Relaxed crystal structures

ZnAl2GeN4 (I-4), relaxed in HSE06:
{"group": "I-4", "cell": {"a": 4.418, "c": 8.877}, "sites": [["Al", "2a", 0, 0, 0], ["Al", "2c", 0, 0.5, 0.25], ["Zn", "2b", 0, 0, 0.5], ["Ge", "2d", 0, 0.5, 0.75], ["N", "8g", 0.2327, 0.2379, 0.8684]]}

ZnGaAlGeN4 (I-4), relaxed in HSE06:
{"group": "I-4", "cell": {"a": 4.456, "c": 8.927}, "sites": [["Al", "2a", 0, 0, 0], ["Ga", "2c", 0, 0.5, 0.25], ["Zn", "2b", 0, 0, 0.5], ["Ge", "2d", 0, 0.5, 0.75], ["N", "8g", 0.2267, 0.2441, 0.8711]]}

ZnGaAlSiN4 (I-4), relaxed in HSE06:
{"group": "I-4", "cell": {"a": 4.381, "c": 8.782}, "sites": [["Al", "2a", 0, 0, 0], ["Ga", "2c", 0, 0.5, 0.25], ["Zn", "2b", 0, 0, 0.5], ["Si", "2d", 0, 0.5, 0.75], ["N", "8g", 0.2153, 0.2554, 0.8665]]}

ZnGa2SiN4 (I-4), relaxed in HSE06:
{"group": "I-4", "cell": {"a": 4.409, "c": 8.871}, "sites": [["Ga", "2a", 0, 0, 0], ["Ga", "2c", 0, 0.5, 0.25], ["Zn", "2b", 0, 0, 0.5], ["Si", "2d", 0, 0.5, 0.75], ["N", "8g", 0.2217, 0.261, 0.864]]}

ZnGaAlGeN4 (I-4), relaxed in HSE06:
{"group": "I-4", "cell": {"a": 4.492, "c": 8.8}, "sites": [["Al", "2a", 0, 0, 0], ["Zn", "2c", 0, 0.5, 0.25], ["Ga", "2b", 0, 0, 0.5], ["Ge", "2d", 0, 0.5, 0.75], ["N", "8g", 0.2269, 0.261, 0.878]]}

ZnGaAlSiN4 (I-4), relaxed in HSE06:
{"group": "I-4", "cell": {"a": 4.44, "c": 8.563}, "sites": [["Al", "2a", 0, 0, 0], ["Zn", "2c", 0, 0.5, 0.25], ["Ga", "2b", 0, 0, 0.5], ["Si", "2d", 0, 0.5, 0.75], ["N", "8g", 0.2161, 0.2716, 0.8731]]}

Zn2GeSiN4 (I-4), relaxed in HSE06:
{"group": "I-4", "cell": {"a": 4.502, "c": 8.504}, "sites": [["Ge", "2a", 0, 0, 0], ["Zn", "2c", 0, 0.5, 0.25], ["Zn", "2b", 0, 0, 0.5], ["Si", "2d", 0, 0.5, 0.75], ["N", "8g", 0.2045, 0.2604, 0.8702]]}

ZnAl2SnN4 (I-4), relaxed in r2SCANh:
{"group": "I-4", "cell": {"a": 4.562, "c": 9.02}, "sites": [["Al", "2a", 0, 0, 0], ["Al", "2c", 0, 0.5, 0.25], ["Zn", "2b", 0, 0, 0.5], ["Sn", "2d", 0, 0.5, 0.75], ["N", "8g", 0.2502, 0.2182, 0.8756]]}

ZnInAlGeN4 (I-4), relaxed in r2SCANh:
{"group": "I-4", "cell": {"a": 4.629, "c": 8.921}, "sites": [["Al", "2a", 0, 0, 0], ["Zn", "2c", 0, 0.5, 0.25], ["In", "2b", 0, 0, 0.5], ["Ge", "2d", 0, 0.5, 0.75], ["N", "8g", 0.2077, 0.2454, 0.8708]]}

LiZn2AlS4 (I-4), relaxed in r2SCANh:
{"group": "I-4", "cell": {"a": 5.366, "c": 10.842}, "sites": [["Zn", "2a", 0, 0, 0], ["Zn", "2c", 0, 0.5, 0.25], ["Li", "2b", 0, 0, 0.5], ["Al", "2d", 0, 0.5, 0.75], ["S", "8g", 0.2388, 0.2536, 0.871]]}

Zn2TiGeN4 (I-4), relaxed in HSE06:
{"group": "I-4", "cell": {"a": 4.562, "c": 8.982}, "sites": [["Ge", "2a", 0, 0, 0], ["Zn", "2c", 0, 0.5, 0.25], ["Zn", "2b", 0, 0, 0.5], ["Ti", "2d", 0, 0.5, 0.75], ["N", "8g", 0.219, 0.2441, 0.8769]]}

ZnGaAlGeN4 (Pc), relaxed in HSE06:
{"group": "Pn", "cell": {"a": 6.358, "b": 5.445, "c": 5.136, "beta": 89.92}, "sites": [["Ge", "2a", 0.125, 0.8276, 0], ["Zn", "2a", 0.6247, 0.8348, -0.0017], ["Al", "2a", 0.3743, 0.3313, -0.001], ["Ga", "2a", 0.8755, 0.3339, -0.0009], ["N", "2a", 0.1198, 0.8109, 0.3622], ["N", "2a", 0.6305, 0.8449, 0.3988], ["N", "2a", 0.3914, 0.332, 0.3662], ["N", "2a", 0.8584, 0.3421, 0.3788]]}
